Relaxed point defects in SiO2 (P3221)

Each is one defect in a periodic cell, named by the atoms that it adds and removes. Nearby atoms may have rearranged, and its site needn't be the most stable one. Unless it was free, the lattice is the bulk crystal's, which may come from another functional.

V in place of one Si atom (O48Si23V, charge +1), loosely relaxed in HSE06:
72
Lattice="-4.9231 -8.527 0 -9.8461 0 0 0 0 -10.8369" pbc="T T T"
O -12.009 -6.011 -10.217
O -7.058 -6.016 -10.199
O -9.557 -1.811 -10.23
O -4.635 -1.741 -10.183
O -4.6 -6.771 -9.657
O -9.521 -6.724 -9.695
O -7.08 -2.509 -9.686
O -2.173 -2.503 -9.687
Si -10.968 -6.448 -9.09
Si -8.561 -2.364 -9.113
Si -6.067 -6.521 -9.031
Si -3.621 -2.247 -9.036
O -11.494 -7.881 -8.433
O -6.585 -7.896 -8.378
O -9.061 -3.703 -8.403
O -4.144 -3.623 -8.385
O -10.946 -5.411 -7.866
O -5.987 -5.406 -7.865
O -8.53 -1.211 -7.904
O -3.542 -1.129 -7.877
Si -9.997 -4.279 -7.213
Si -5.074 -4.248 -7.235
V -7.565 -0.002 -7.223
Si -2.6 0.001 -7.225
O -8.464 -7.396 -6.573
O -10.912 -3.121 -6.586
O -6.024 -3.116 -6.581
O -13.454 -7.318 -6.545
O -9.068 -4.902 -6.062
O -1.663 -0.63 -6.073
O -4.137 -4.824 -6.045
O -6.573 -0.644 -6.01
Si -8.542 -6.279 -5.413
Si -6.047 -2.079 -5.358
Si -10.991 -2.005 -5.42
Si -3.637 -6.164 -5.338
O -12.001 -6.021 -4.766
O -7.094 -6.024 -4.764
O -9.524 -1.757 -4.796
O -4.599 -1.801 -4.754
O -9.558 -6.786 -4.268
O -2.137 -2.511 -4.255
O -4.633 -6.718 -4.222
O -7.089 -2.518 -4.233
Si -10.995 -6.537 -3.598
Si -6.106 -6.51 -3.589
Si -8.555 -2.262 -3.605
Si -3.582 -2.283 -3.588
O -11.541 -7.914 -2.974
O -6.597 -7.904 -2.965
O -4.119 -3.664 -2.959
O -9.087 -3.639 -2.979
O -8.481 -1.142 -2.451
O -10.921 -5.427 -2.439
O -6.034 -5.386 -2.438
O -3.531 -1.152 -2.444
Si -10.002 -4.266 -1.811
Si -5.077 -4.26 -1.802
Si -7.55 0 -1.806
Si -2.606 0.001 -1.806
O -13.403 -7.383 -1.161
O -8.455 -7.373 -1.169
O -10.96 -3.14 -1.176
O -5.997 -3.1 -1.175
O -9.045 -4.862 -0.652
O -4.164 -4.885 -0.631
O -6.622 -0.613 -0.635
O -1.677 -0.621 -0.644
Si -3.63 -6.264 -0.008
Si -8.505 -6.242 -0.025
Si -6.073 -1.99 -0.015
Si -1.184 -2.017 -0.025

V in place of one Si atom (O48Si23V, atomic moments summing to 0.9 μB), loosely relaxed in HSE06:
72
Lattice="-4.9231 -8.527 0 -9.8461 0 0 0 0 -10.8369" pbc="T T T"
Si -13.449 -6.255 -10.835
Si -6.102 -1.995 -10.816
O -11.979 -5.996 -10.233
O -7.047 -6.005 -10.188
O -9.556 -1.824 -10.208
O -4.653 -1.743 -10.167
O -9.509 -6.721 -9.687
O -4.592 -6.734 -9.653
O -7.107 -2.498 -9.654
O -2.188 -2.515 -9.711
Si -10.981 -6.522 -9.079
Si -6.049 -6.489 -9.012
Si -8.587 -2.357 -9.037
Si -3.622 -2.245 -9.035
O -11.504 -7.942 -8.524
O -9.092 -3.773 -8.462
O -6.563 -7.87 -8.367
O -4.139 -3.61 -8.363
O -10.96 -5.465 -7.858
O -5.991 -5.364 -7.854
O -3.509 -1.118 -7.891
O -8.624 -1.327 -7.783
Si -7.492 -8.526 -7.225
Si -10.007 -4.32 -7.246
Si -5.084 -4.206 -7.202
V -7.615 -0.001 -7.226
O -13.547 -7.2 -6.672
O -8.432 -7.408 -6.556
O -10.914 -3.16 -6.597
O -6.037 -3.061 -6.591
O -9.064 -4.916 -6.084
O -1.641 -0.655 -6.081
O -4.171 -4.754 -5.985
O -6.584 -0.583 -5.923
Si -8.545 -6.282 -5.413
Si -3.665 -6.173 -5.415
Si -10.972 -2.037 -5.439
Si -6.059 -2.004 -5.37
O -12.03 -6.033 -4.799
O -9.515 -1.793 -4.798
O -4.587 -1.805 -4.762
O -7.111 -6.013 -4.737
O -9.577 -6.784 -4.282
O -2.125 -2.523 -4.266
O -4.633 -6.707 -4.245
O -7.057 -2.532 -4.218
Si -11.027 -6.531 -3.634
Si -6.086 -6.495 -3.591
Si -8.527 -2.271 -3.615
Si -3.573 -2.279 -3.605
O -11.548 -7.894 -2.961
O -6.572 -7.888 -2.954
O -9.059 -3.644 -2.974
O -4.112 -3.637 -2.933
O -10.93 -5.407 -2.482
O -8.482 -1.136 -2.469
O -3.502 -1.14 -2.465
O -6.015 -5.376 -2.434
Si -9.994 -4.277 -1.826
Si -5.068 -4.249 -1.787
Si -7.554 0 -1.806
Si -2.58 0.001 -1.805
O -10.941 -3.149 -1.179
O -13.405 -7.39 -1.144
O -8.427 -7.386 -1.148
O -6.003 -3.118 -1.132
O -9.039 -4.889 -0.679
O -1.652 -0.637 -0.654
O -4.137 -4.881 -0.635
O -6.627 -0.633 -0.649
Si -8.497 -6.247 -0.008
Si -11.011 -2.032 -0.021

V in place of one Si atom (O48Si23V, charge -1, atomic moments summing to 1.9 μB), loosely relaxed in HSE06:
72
Lattice="-4.9231 -8.527 0 -9.8461 0 0 0 0 -10.8369" pbc="T T T"
Si -13.431 -6.247 -10.822
Si -6.124 -1.993 -10.793
O -11.952 -5.972 -10.259
O -9.539 -1.91 -10.278
O -7.03 -5.985 -10.175
O -4.664 -1.741 -10.161
O -9.495 -6.709 -9.698
O -7.123 -2.54 -9.657
O -2.201 -2.524 -9.735
O -4.578 -6.69 -9.632
Si -10.992 -6.598 -9.097
Si -6.03 -6.445 -8.984
Si -8.614 -2.39 -9.032
Si -3.623 -2.237 -9.038
O -11.496 -8.023 -8.647
O -9.124 -3.846 -8.522
O -6.543 -7.832 -8.352
O -4.133 -3.588 -8.337
O -10.964 -5.54 -7.858
O -3.476 -1.099 -7.916
O -6 -5.307 -7.839
O -8.725 -1.386 -7.819
Si -10.016 -4.374 -7.284
Si -7.458 -8.526 -7.225
Si -5.094 -4.152 -7.165
V -7.652 -0.002 -7.224
O -13.645 -7.138 -6.636
O -10.921 -3.216 -6.613
O -6.041 -2.983 -6.591
O -8.399 -7.428 -6.532
O -9.058 -4.939 -6.111
O -1.621 -0.692 -6.097
O -4.205 -4.682 -5.926
O -6.575 -0.502 -5.796
Si -10.952 -2.079 -5.468
Si -8.546 -6.29 -5.41
Si -3.691 -6.139 -5.421
Si -6.069 -1.928 -5.349
O -12.047 -5.989 -4.795
O -9.499 -1.837 -4.82
O -4.571 -1.818 -4.751
O -7.124 -6.005 -4.712
O -9.589 -6.787 -4.289
O -2.106 -2.541 -4.278
O -4.617 -6.623 -4.176
O -7.029 -2.557 -4.19
Si -11.049 -6.534 -3.658
Si -6.083 -6.459 -3.569
Si -8.508 -2.28 -3.627
Si -3.552 -2.287 -3.612
O -11.567 -7.881 -2.951
O -9.058 -3.644 -2.977
O -6.546 -7.866 -2.941
O -4.09 -3.632 -2.909
O -10.918 -5.424 -2.491
O -8.498 -1.128 -2.49
O -3.466 -1.136 -2.479
O -6.048 -5.34 -2.409
Si -9.991 -4.292 -1.838
Si -5.064 -4.234 -1.775
Si -7.573 0 -1.806
Si -2.553 0.001 -1.805
O -10.976 -3.186 -1.207
O -13.42 -7.397 -1.122
O -8.39 -7.391 -1.131
O -5.992 -3.101 -1.123
O -9.017 -4.896 -0.705
O -1.625 -0.661 -0.668
O -6.646 -0.646 -0.66
O -4.135 -4.881 -0.633
Si -8.477 -6.239 0
Si -11.008 -2.07 -0.044

V in place of one Si atom (O48Si23V, charge -3, atomic moments summing to 1.9 μB), loosely relaxed in HSE06:
72
Lattice="-4.9231 -8.527 0 -9.8461 0 0 0 0 -10.8369" pbc="T T T"
Si -8.47 -6.258 -10.83
Si -6.183 -2.084 -10.747
O -9.598 -2.155 -10.362
O -11.93 -6.043 -10.235
O -4.715 -1.794 -10.152
O -7.052 -5.906 -10.14
O -2.278 -2.695 -9.86
O -9.483 -6.691 -9.675
O -4.573 -6.463 -9.64
O -7.152 -2.693 -9.629
Si -8.651 -2.405 -9.054
Si -3.63 -2.294 -9.071
Si -10.976 -6.644 -9.033
Si -6.02 -6.349 -8.97
O -11.382 -8.055 -8.497
O -6.451 -7.806 -8.437
O -9.121 -3.817 -8.402
O -4.164 -3.56 -8.258
O -8.763 -1.214 -8.054
O -3.35 -1.08 -8.065
O -10.978 -5.519 -7.847
O -6.022 -5.287 -7.772
Si -7.38 -8.504 -7.328
Si -10.028 -4.394 -7.211
Si -5.143 -4.106 -7.056
V -7.56 -0.13 -7.015
O -8.312 -7.383 -6.666
O -10.934 -3.228 -6.557
O -13.644 -7.236 -6.523
O -6.087 -3.013 -6.445
O -1.595 -0.68 -6.172
O -9.079 -4.989 -6.051
O -4.173 -4.726 -5.924
Si -11.02 -2.057 -5.455
Si -6.27 -1.488 -5.499
Si -8.473 -6.348 -5.435
Si -3.634 -6.161 -5.384
O -11.375 -8.263 -5.085
O -4.67 -1.597 -4.92
O -7.023 -6.049 -4.787
O -12.017 -5.916 -4.76
O -9.61 -1.799 -4.746
O -9.397 -6.949 -4.298
O -2.265 -2.448 -4.34
O -7.071 -2.239 -4.193
O -4.557 -6.626 -4.101
Si -11.028 -6.979 -3.951
Si -3.751 -2.156 -3.762
Si -6.051 -6.487 -3.578
Si -8.542 -2.209 -3.599
O -8.997 -3.633 -2.997
O -4.276 -3.512 -3.049
O -6.554 -7.883 -2.944
O -11.49 -7.931 -2.681
O -10.74 -5.654 -2.739
O -3.591 -1.072 -2.555
O -6.064 -5.365 -2.411
O -8.63 -1.094 -2.417
Si -9.979 -4.491 -2.023
Si -5.073 -4.221 -1.852
Si -2.563 -0.073 -1.841
Si -7.634 -0.035 -1.71
O -11.021 -3.435 -1.326
O -6.007 -3.159 -1.099
O -8.291 -7.498 -1.008
O -13.5 -7.431 -1.041
O -9.004 -4.994 -0.812
O -4.016 -4.857 -0.803
O -1.633 -0.897 -0.819
O -6.811 -0.75 -0.52
Si -11.048 -2.311 -0.175
Si -13.404 -6.195 -0.014

V in place of one Si atom (O48Si23V, charge -2, atomic moments summing to 2.7 μB), loosely relaxed in HSE06:
72
Lattice="-4.9231 -8.527 0 -9.8461 0 0 0 0 -10.8369" pbc="T T T"
Si -13.419 -6.25 -10.795
Si -8.472 -6.244 -10.821
Si -6.142 -1.987 -10.768
O -9.52 -2.024 -10.376
O -11.932 -6.005 -10.252
O -4.673 -1.734 -10.155
O -7.034 -5.957 -10.144
O -2.211 -2.538 -9.77
O -9.485 -6.752 -9.706
O -7.139 -2.595 -9.669
O -4.582 -6.618 -9.598
Si -10.998 -6.731 -9.098
Si -8.653 -2.477 -9.067
Si -3.617 -2.222 -9.046
Si -6.024 -6.374 -8.936
O -11.483 -8.172 -8.761
O -9.153 -3.968 -8.602
O -6.52 -7.769 -8.315
O -4.12 -3.554 -8.309
O -3.426 -1.066 -7.957
O -10.956 -5.664 -7.85
O -8.898 -1.511 -7.88
O -6.022 -5.208 -7.817
Si -10.022 -4.464 -7.331
V -7.776 -0.025 -7.202
Si -2.489 0 -7.219
Si -5.109 -4.057 -7.125
O -13.796 -7.025 -6.6
O -10.925 -3.305 -6.639
O -6.028 -2.845 -6.596
O -8.352 -7.467 -6.479
O -9.033 -4.973 -6.15
O -1.589 -0.753 -6.125
O -4.239 -4.567 -5.862
O -6.522 -0.339 -5.638
Si -10.928 -2.149 -5.512
Si -8.541 -6.302 -5.4
Si -3.727 -6.057 -5.407
Si -6.052 -1.792 -5.33
O -9.482 -1.903 -4.853
O -12.062 -5.938 -4.806
O -7.139 -5.984 -4.672
O -4.533 -1.798 -4.744
O -9.598 -6.781 -4.29
O -2.082 -2.577 -4.3
O -6.992 -2.525 -4.185
O -4.598 -6.512 -4.097
Si -11.074 -6.533 -3.692
Si -8.482 -2.278 -3.646
Si -3.521 -2.296 -3.625
Si -6.081 -6.414 -3.535
O -9.022 -3.635 -2.962
O -11.599 -7.839 -2.921
O -6.512 -7.844 -2.93
O -4.074 -3.624 -2.898
O -10.909 -5.418 -2.529
O -8.526 -1.105 -2.526
O -3.411 -1.14 -2.491
O -6.076 -5.307 -2.362
Si -9.985 -4.303 -1.859
Si -12.527 -8.523 -1.804
Si -7.439 -8.526 -1.806
Si -5.047 -4.222 -1.76
O -11.014 -3.215 -1.259
O -13.458 -7.422 -1.08
O -8.347 -7.396 -1.121
O -5.96 -3.087 -1.105
O -9.028 -4.921 -0.719
O -6.669 -0.673 -0.687
O -1.592 -0.678 -0.678
O -4.103 -4.889 -0.642
Si -11.01 -2.112 -0.083
